Relaxed structures from a DFT study of V on Mo's site at the 1/2⟨111⟩ 71° mixed dislocation in Mo (Im-3m)

They can include metastable forms and reference structures, such as a clean host or a free molecule. Learned potentials proposed many of the starting structures, and made any amorphous part.

The defect in the dipole's cell (Mo608V), relaxed in PBEsol with the first 417 atoms held:
609
Lattice="37.2058 0 -0.4518 1.2365 31.0146 0.4354 0 0 8.1315" pbc="T T T"
Mo 36.503 13.11 -0.17
Mo 25.064 1.937 -0.149
Mo 32.927 1.933 -0.083
Mo 28.993 4.07 -0.117
Mo 36.82 4.25 -0.085
Mo 21.181 4.267 -0.144
Mo 25.13 6.333 -0.12
Mo 32.86 6.316 -0.112
Mo 17.371 6.608 -0.111
Mo 28.992 8.49 -0.117
Mo 36.648 8.634 -0.127
Mo 21.357 8.67 -0.1
Mo 32.789 10.741 -0.128
Mo 25.204 10.775 -0.101
Mo 21.506 13.174 -0.055
Mo 13.905 9.036 0.001
Mo 17.725 11.089 -0.047
Mo 14.124 13.567 0.037
Mo 17.855 15.637 0.018
Mo 10.41 11.468 0.111
Mo 10.399 15.875 0.106
Mo 6.924 9.01 0.228
Mo 6.688 13.537 0.182
Mo 2.95 15.581 0.2
Mo 22.271 30.952 0.219
Mo 3.434 6.584 0.337
Mo 3.089 11.046 0.273
Mo 3.693 2.279 0.429
Mo 7.634 4.643 0.438
Mo 38.205 30.953 0.424
Mo 7.77 0.3 0.521
Mo 15.705 0.194 0.643
Mo 11.747 2.535 0.604
Mo 19.779 2.158 0.719
Mo 15.888 4.507 0.737
Mo 11.963 6.821 0.708
Mo 27.685 1.873 0.775
Mo 35.569 2.031 0.842
Mo 31.592 4.093 0.797
Mo 23.794 4.17 0.767
Mo 27.705 6.286 0.785
Mo 35.445 6.386 0.794
Mo 19.969 6.503 0.786
Mo 31.546 8.502 0.784
Mo 23.896 8.584 0.795
Mo 16.336 8.886 0.841
Mo 27.727 10.72 0.792
Mo 35.31 10.815 0.764
Mo 20.198 10.967 0.831
Mo 16.582 13.432 0.902
Mo 5.072 28.987 0.946
Mo 9.275 9.206 1.041
Mo 12.848 11.391 0.952
Mo 9.16 13.642 1.036
Mo 12.898 15.846 0.98
Mo 16.654 17.957 0.961
Mo 9.136 18.08 1.014
Mo 5.331 20.204 1.024
Mo 12.914 20.298 0.997
Mo 16.745 22.435 0.993
Mo 9.094 22.517 1.004
Mo 5.196 24.632 0.994
Mo 12.935 24.733 1.003
Mo 16.847 26.849 1.021
Mo 9.049 26.926 0.991
Mo 12.955 29.146 1.013
Mo 5.542 11.198 1.137
Mo 5.418 15.718 1.07
Mo 20.862 28.861 1.069
Mo 6.079 6.699 1.244
Mo 1.978 8.735 1.219
Mo 1.771 13.242 1.159
Mo 2.253 4.361 1.279
Mo 2.436 0.066 1.365
Mo 6.379 2.417 1.367
Mo 10.411 0.344 1.469
Mo 10.405 4.759 1.465
Mo 18.37 0.067 1.57
Mo 22.428 2.039 1.639
Mo 14.434 2.425 1.569
Mo 30.302 1.872 1.702
Mo 26.396 4.1 1.68
Mo 34.199 4.157 1.712
Mo 18.549 4.379 1.656
Mo 30.28 6.28 1.691
Mo 22.553 6.41 1.687
Mo 14.726 6.717 1.691
Mo 26.442 8.519 1.693
Mo 34.1 8.553 1.686
Mo 18.83 8.77 1.719
Mo 30.258 10.707 1.687
Mo 22.694 10.862 1.719
Mo 15.277 11.234 1.798
Mo 19.039 13.299 1.776
Mo 11.562 9.219 1.891
Mo 11.65 13.653 1.893
Mo 7.902 15.827 1.942
Mo 15.384 15.757 1.855
Mo 11.649 18.09 1.903
Mo 15.437 20.244 1.889
Mo 7.852 20.278 1.916
Mo 3.993 22.384 1.915
Mo 11.648 22.529 1.905
Mo 7.78 24.703 1.9
Mo 15.511 24.686 1.909
Mo 3.821 26.769 1.873
Mo 11.648 26.949 1.905
Mo 7.714 29.086 1.871
Mo 15.577 29.082 1.937
Mo 7.973 11.368 1.982
Mo 4.231 13.387 2.03
Mo 4.138 17.908 1.959
Mo 0.83 6.478 2.149
Mo 4.482 8.855 2.097
Mo 0.609 10.919 2.105
Mo 1.02 2.149 2.216
Mo 4.919 4.491 2.198
Mo 8.834 6.815 2.218
Mo 35.532 30.827 2.206
Mo 5.109 0.192 2.293
Mo 9.07 2.532 2.331
Mo 13.05 0.301 2.416
Mo 17.114 2.289 2.507
Mo 13.177 4.653 2.495
Mo 36.503 13.11 2.54
Mo 25.064 1.937 2.562
Mo 32.927 1.933 2.628
Mo 28.993 4.07 2.593
Mo 36.82 4.25 2.625
Mo 21.181 4.267 2.567
Mo 25.13 6.333 2.59
Mo 32.86 6.316 2.599
Mo 17.371 6.608 2.6
Mo 28.992 8.49 2.594
Mo 36.648 8.634 2.584
Mo 21.357 8.67 2.61
Mo 32.789 10.741 2.583
Mo 25.204 10.775 2.61
Mo 13.905 9.036 2.712
Mo 17.725 11.089 2.663
Mo 21.506 13.174 2.656
Mo 14.124 13.567 2.748
Mo 17.855 15.637 2.729
Mo 2.414 28.87 2.735
Mo 10.41 11.467 2.822
Mo 10.399 15.875 2.816
Mo 6.629 18.014 2.839
Mo 14.158 18.044 2.789
Mo 2.826 20.1 2.846
Mo 17.947 20.157 2.78
Mo 10.383 20.311 2.812
Mo 6.541 22.465 2.813
Mo 14.199 22.5 2.805
Mo 2.604 24.541 2.802
Mo 18.088 24.609 2.811
Mo 10.36 24.739 2.807
Mo 6.441 26.862 2.786
Mo 14.244 26.919 2.819
Mo 10.339 29.147 2.796
Mo 6.924 9.01 2.939
Mo 6.688 13.537 2.893
Mo 2.95 15.581 2.911
Mo 18.212 28.98 2.86
Mo 22.271 30.952 2.93
Mo 3.434 6.584 3.047
Mo 3.089 11.046 2.983
Mo 3.693 2.279 3.139
Mo 7.634 4.643 3.148
Mo 38.205 30.953 3.135
Mo 7.77 0.3 3.232
Mo 11.747 2.535 3.315
Mo 15.705 0.194 3.353
Mo 19.779 2.158 3.43
Mo 15.888 4.507 3.448
Mo 11.963 6.821 3.419
Mo 27.685 1.873 3.485
Mo 31.592 4.093 3.508
Mo 23.794 4.17 3.477
Mo 27.705 6.286 3.495
Mo 35.445 6.386 3.505
Mo 19.969 6.503 3.497
Mo 31.546 8.502 3.495
Mo 23.896 8.584 3.505
Mo 27.727 10.72 3.502
Mo 35.31 10.815 3.475
Mo 20.198 10.967 3.542
Mo 35.569 2.031 3.553
Mo 16.336 8.886 3.552
Mo 16.582 13.432 3.612
Mo 12.848 11.391 3.662
Mo 9.16 13.642 3.746
Mo 12.898 15.846 3.691
Mo 16.654 17.957 3.672
Mo 9.136 18.08 3.725
Mo 5.331 20.204 3.735
Mo 12.914 20.298 3.707
Mo 16.745 22.435 3.704
Mo 9.094 22.517 3.714
Mo 5.196 24.632 3.704
Mo 12.935 24.733 3.714
Mo 16.847 26.849 3.732
Mo 9.049 26.926 3.701
Mo 5.072 28.987 3.657
Mo 12.955 29.146 3.724
Mo 9.274 9.205 3.752
Mo 5.542 11.198 3.848
Mo 5.418 15.718 3.78
Mo 20.862 28.861 3.78
Mo 1.978 8.735 3.929
Mo 1.771 13.242 3.869
Mo 2.253 4.361 3.99
Mo 6.079 6.699 3.954
Mo 2.436 0.066 4.075
Mo 6.379 2.417 4.078
Mo 10.411 0.344 4.179
Mo 10.405 4.759 4.176
Mo 18.37 0.067 4.28
Mo 22.428 2.039 4.349
Mo 14.434 2.425 4.279
Mo 30.302 1.872 4.413
Mo 26.396 4.1 4.39
Mo 34.199 4.157 4.423
Mo 18.549 4.379 4.367
Mo 30.28 6.28 4.402
Mo 22.553 6.41 4.398
Mo 14.726 6.717 4.402
Mo 26.442 8.519 4.404
Mo 34.1 8.553 4.396
Mo 18.83 8.77 4.429
Mo 30.258 10.707 4.397
Mo 22.694 10.862 4.429
Mo 15.277 11.234 4.509
Mo 19.039 13.299 4.487
Mo 11.562 9.219 4.602
Mo 11.65 13.653 4.603
Mo 15.384 15.757 4.565
Mo 11.649 18.09 4.613
Mo 15.437 20.244 4.6
Mo 7.852 20.278 4.627
Mo 3.993 22.384 4.626
Mo 11.648 22.529 4.616
Mo 7.78 24.703 4.61
Mo 15.511 24.686 4.619
Mo 3.821 26.769 4.584
Mo 11.648 26.949 4.616
Mo 7.714 29.086 4.581
Mo 15.577 29.082 4.647
Mo 7.973 11.368 4.693
Mo 4.231 13.387 4.741
Mo 7.902 15.827 4.653
Mo 4.138 17.908 4.669
Mo 4.482 8.855 4.808
Mo 0.609 10.919 4.816
Mo 1.02 2.149 4.926
Mo 4.919 4.491 4.909
Mo 0.83 6.478 4.86
Mo 8.834 6.815 4.928
Mo 35.532 30.827 4.917
Mo 5.109 0.192 5.004
Mo 9.07 2.532 5.041
Mo 13.05 0.301 5.126
Mo 17.114 2.289 5.218
Mo 13.177 4.653 5.205
Mo 25.064 1.937 5.272
Mo 32.927 1.933 5.338
Mo 28.993 4.07 5.304
Mo 36.82 4.25 5.336
Mo 21.181 4.267 5.277
Mo 25.13 6.333 5.301
Mo 32.86 6.316 5.309
Mo 17.371 6.608 5.31
Mo 28.992 8.49 5.304
Mo 36.648 8.634 5.294
Mo 21.357 8.67 5.321
Mo 32.788 10.741 5.293
Mo 25.204 10.775 5.32
Mo 36.503 13.11 5.251
Mo 13.905 9.036 5.422
Mo 17.725 11.089 5.374
Mo 21.506 13.174 5.366
Mo 17.855 15.637 5.439
Mo 2.414 28.87 5.445
Mo 10.41 11.467 5.532
Mo 14.124 13.567 5.459
Mo 10.399 15.875 5.527
Mo 14.158 18.044 5.5
Mo 17.947 20.157 5.49
Mo 10.383 20.311 5.522
Mo 6.541 22.465 5.524
Mo 14.199 22.5 5.516
Mo 2.604 24.541 5.512
Mo 18.088 24.609 5.522
Mo 10.36 24.739 5.518
Mo 6.441 26.862 5.497
Mo 14.244 26.919 5.529
Mo 10.339 29.147 5.507
Mo 6.924 9.01 5.649
Mo 6.688 13.537 5.603
Mo 2.95 15.581 5.621
Mo 6.629 18.014 5.55
Mo 2.826 20.1 5.556
Mo 18.212 28.98 5.57
Mo 22.271 30.952 5.64
Mo 3.089 11.046 5.694
Mo 3.693 2.279 5.85
Mo 3.434 6.584 5.758
Mo 38.205 30.953 5.845
Mo 7.77 0.3 5.942
Mo 7.634 4.642 5.859
Mo 11.747 2.535 6.025
Mo 15.705 0.194 6.064
Mo 19.779 2.158 6.14
Mo 11.963 6.821 6.129
Mo 27.685 1.873 6.196
Mo 31.592 4.093 6.218
Mo 23.794 4.17 6.188
Mo 15.888 4.507 6.158
Mo 27.705 6.286 6.206
Mo 35.445 6.386 6.215
Mo 19.969 6.503 6.207
Mo 31.546 8.502 6.205
Mo 23.896 8.584 6.216
Mo 27.727 10.72 6.213
Mo 35.31 10.815 6.185
Mo 35.569 2.031 6.263
Mo 16.336 8.886 6.262
Mo 20.198 10.967 6.252
Mo 16.582 13.432 6.323
Mo 12.848 11.39 6.373
Mo 12.898 15.846 6.401
Mo 16.654 17.957 6.382
Mo 9.136 18.08 6.435
Mo 5.331 20.204 6.445
Mo 12.914 20.298 6.418
Mo 16.745 22.435 6.415
Mo 9.094 22.517 6.425
Mo 5.196 24.632 6.415
Mo 12.935 24.733 6.424
Mo 16.847 26.849 6.442
Mo 9.049 26.926 6.412
Mo 5.072 28.987 6.367
Mo 12.955 29.146 6.434
Mo 9.274 9.206 6.463
Mo 9.16 13.642 6.457
Mo 5.418 15.718 6.491
Mo 20.862 28.861 6.49
Mo 1.978 8.735 6.64
Mo 5.542 11.198 6.558
Mo 1.771 13.242 6.58
Mo 2.253 4.361 6.7
Mo 6.079 6.699 6.665
Mo 2.436 0.066 6.786
Mo 6.379 2.417 6.789
Mo 10.411 0.344 6.89
Mo 10.405 4.758 6.887
Mo 18.37 0.067 6.991
Mo 14.434 2.425 6.99
Mo 30.302 1.872 7.124
Mo 22.428 2.039 7.06
Mo 26.396 4.1 7.101
Mo 34.199 4.157 7.134
Mo 18.549 4.379 7.078
Mo 30.28 6.28 7.113
Mo 22.553 6.41 7.109
Mo 14.726 6.717 7.113
Mo 26.442 8.519 7.115
Mo 34.1 8.553 7.107
Mo 18.83 8.77 7.14
Mo 30.258 10.707 7.108
Mo 22.694 10.862 7.14
Mo 15.277 11.234 7.22
Mo 19.039 13.299 7.198
Mo 11.562 9.219 7.313
Mo 11.65 13.653 7.314
Mo 15.384 15.757 7.276
Mo 11.649 18.09 7.324
Mo 15.437 20.244 7.311
Mo 7.852 20.278 7.338
Mo 3.993 22.384 7.337
Mo 11.648 22.529 7.327
Mo 7.78 24.703 7.321
Mo 15.511 24.686 7.33
Mo 3.821 26.769 7.295
Mo 11.648 26.949 7.327
Mo 7.714 29.086 7.292
Mo 7.973 11.368 7.404
Mo 7.902 15.827 7.364
Mo 4.138 17.908 7.38
Mo 15.577 29.082 7.358
Mo 4.482 8.855 7.519
Mo 0.609 10.919 7.527
Mo 4.231 13.387 7.452
Mo 1.02 2.149 7.637
Mo 4.919 4.491 7.62
Mo 0.83 6.478 7.571
Mo 8.834 6.815 7.639
Mo 35.532 30.827 7.627
Mo 5.109 0.192 7.715
Mo 13.05 0.301 7.837
Mo 9.07 2.532 7.752
Mo 17.114 2.289 7.929
Mo 13.177 4.653 7.916
Mo 14.158 18.044 8.211
Mo 17.947 20.157 8.201
Mo 10.383 20.311 8.233
Mo 6.541 22.465 8.235
Mo 14.199 22.5 8.227
Mo 2.604 24.541 8.223
Mo 18.088 24.609 8.233
Mo 10.36 24.739 8.229
Mo 6.441 26.862 8.208
Mo 14.244 26.919 8.24
Mo 2.414 28.87 8.156
Mo 10.339 29.147 8.218
Mo 6.629 18.014 8.261
Mo 2.826 20.1 8.267
Mo 18.212 28.98 8.281
Mo 32.737 15.197 -0.154
Mo 28.992 12.929 -0.114
Mo 25.257 15.263 -0.066
Mo 21.604 17.722 0.013
Mo 25.368 19.788 -0.009
Mo 21.818 22.25 0.07
Mo 25.927 24.301 0.1
Mo 22.096 26.638 0.132
Mo 26.214 28.586 0.221
Mo 30.239 26.253 0.322
Mo 30.23 30.673 0.32
Mo 34.262 28.602 0.422
Mo 34.561 24.318 0.547
Mo 35.089 19.828 0.65
Mo 35.22 15.305 0.718
Mo 31.299 21.84 0.728
Mo 31.505 12.94 0.774
Mo 23.986 13.062 0.827
Mo 27.742 15.173 0.808
Mo 31.479 17.38 0.752
Mo 27.794 19.631 0.833
Mo 20.321 15.51 0.895
Mo 24.061 17.587 0.887
Mo 24.315 22.133 0.949
Mo 20.445 20.053 0.958
Mo 1.454 22.283 1.022
Mo 28.69 24.133 1.04
Mo 20.675 24.515 1.002
Mo 1.182 26.657 0.961
Mo 1.663 17.778 1.082
Mo 24.76 26.508 1.052
Mo 24.937 30.824 1.147
Mo 28.896 28.475 1.184
Mo 32.871 30.718 1.267
Mo 33.01 26.378 1.352
Mo 36.949 28.74 1.36
Mo 37.546 19.976 1.515
Mo 33.68 22.017 1.549
Mo 37.206 24.434 1.452
Mo 37.69 15.439 1.588
Mo 33.949 17.489 1.605
Mo 26.483 12.975 1.71
Mo 34.012 13.006 1.659
Mo 30.241 15.146 1.682
Mo 26.52 17.456 1.749
Mo 30.222 19.558 1.672
Mo 22.786 15.382 1.77
Mo 19.136 17.845 1.843
Mo 22.918 19.931 1.836
Mo 26.749 21.976 1.783
Mo 19.286 22.349 1.888
Mo 23.276 24.41 1.9
Mo 19.462 26.751 1.932
Mo 27.478 26.349 2.003
Mo 23.53 28.728 1.992
Mo 27.592 30.714 2.083
Mo 31.571 28.485 2.169
Mo 31.807 24.205 2.286
Mo 35.723 26.528 2.301
Mo 36.147 22.166 2.399
Mo 36.407 17.636 2.468
Mo 32.656 19.662 2.51
Mo 28.992 12.929 2.596
Mo 32.738 15.196 2.556
Mo 25.256 15.261 2.644
Mo 28.992 17.365 2.607
Mo 29.073 21.788 2.594
Mo 21.603 17.721 2.723
Mo 25.364 19.784 2.703
Mo 21.815 22.25 2.781
Mo 25.923 24.296 2.808
Mo 22.096 26.638 2.843
Mo 26.212 28.587 2.931
Mo 30.235 26.252 3.029
Mo 30.23 30.673 3.03
Mo 34.262 28.603 3.132
Mo 34.562 24.319 3.255
Mo 35.221 15.303 3.428
Mo 35.09 19.827 3.359
Mo 31.505 12.94 3.485
Mo 23.987 13.062 3.538
Mo 27.742 15.173 3.518
Mo 31.48 17.38 3.462
Mo 27.79 19.624 3.549
Mo 31.352 21.82 3.459
Mo 20.321 15.51 3.605
Mo 24.061 17.588 3.597
Mo 20.445 20.053 3.669
Mo 24.311 22.132 3.66
Mo 1.453 22.283 3.732
Mo 20.675 24.515 3.713
Mo 1.182 26.657 3.672
Mo 1.663 17.778 3.792
Mo 28.687 24.184 3.791
Mo 24.761 26.507 3.762
Mo 28.896 28.479 3.895
Mo 24.938 30.823 3.857
Mo 32.871 30.719 3.978
Mo 33.01 26.377 4.061
Mo 36.949 28.74 4.07
Mo 37.547 19.975 4.225
Mo 37.206 24.434 4.162
Mo 37.69 15.439 4.298
Mo 33.949 17.489 4.315
Mo 33.703 22.014 4.268
Mo 26.483 12.974 4.421
Mo 34.012 13.006 4.37
Mo 30.241 15.146 4.393
Mo 30.227 19.553 4.388
Mo 22.786 15.382 4.481
Mo 26.517 17.449 4.46
Mo 22.92 19.932 4.548
Mo 26.739 21.979 4.499
Mo 19.136 17.846 4.554
Mo 19.287 22.349 4.599
Mo 23.277 24.409 4.612
Mo 19.462 26.751 4.642
Mo 27.476 26.352 4.718
Mo 23.53 28.728 4.702
Mo 27.592 30.715 4.794
Mo 31.571 28.484 4.878
Mo 31.808 24.204 4.995
Mo 35.723 26.528 5.011
Mo 36.152 22.165 5.11
Mo 36.407 17.636 5.179
Mo 32.66 19.658 5.225
Mo 28.991 12.929 5.307
Mo 32.738 15.196 5.267
Mo 28.99 17.364 5.316
Mo 29.07 21.787 5.335
Mo 25.257 15.262 5.354
Mo 21.603 17.722 5.434
Mo 25.368 19.787 5.415
Mo 21.816 22.249 5.492
Mo 25.926 24.295 5.521
Mo 22.096 26.638 5.553
Mo 26.212 28.587 5.641
Mo 30.239 26.257 5.744
Mo 30.23 30.673 5.741
Mo 34.262 28.603 5.842
Mo 34.564 24.321 5.966
Mo 35.221 15.304 6.139
Mo 35.091 19.826 6.071
Mo 31.505 12.94 6.195
Mo 23.987 13.062 6.248
Mo 27.743 15.172 6.229
Mo 31.476 17.383 6.174
Mo 31.338 21.827 6.181
Mo 20.321 15.51 6.316
Mo 24.06 17.588 6.308
Mo 27.792 19.626 6.263
Mo 20.445 20.053 6.379
Mo 24.328 22.134 6.376
Mo 1.454 22.284 6.443
Mo 20.676 24.515 6.423
Mo 1.182 26.657 6.382
Mo 1.662 17.778 6.503
Mo 28.704 24.162 6.513
Mo 24.761 26.508 6.472
Mo 28.896 28.478 6.606
Mo 24.938 30.822 6.568
Mo 32.871 30.719 6.688
Mo 33.012 26.378 6.772
Mo 36.949 28.74 6.781
Mo 37.547 19.975 6.936
Mo 37.206 24.434 6.873
Mo 37.69 15.439 7.009
Mo 33.948 17.489 7.026
Mo 33.699 22.015 6.977
Mo 26.483 12.975 7.131
Mo 34.012 13.006 7.08
Mo 30.241 15.145 7.103
Mo 30.222 19.563 7.104
Mo 22.786 15.383 7.192
Mo 26.517 17.449 7.171
Mo 26.786 21.988 7.231
Mo 19.136 17.846 7.264
Mo 22.92 19.933 7.258
Mo 19.286 22.349 7.309
Mo 23.277 24.409 7.321
Mo 27.477 26.353 7.426
Mo 19.462 26.751 7.353
Mo 23.53 28.728 7.413
Mo 27.592 30.714 7.504
Mo 31.571 28.485 7.589
Mo 31.818 24.21 7.705
Mo 35.723 26.528 7.722
Mo 36.148 22.165 7.823
Mo 36.406 17.636 7.889
Mo 32.657 19.662 7.936
Mo 28.991 17.365 8.027
V 29.065 21.738 8.028
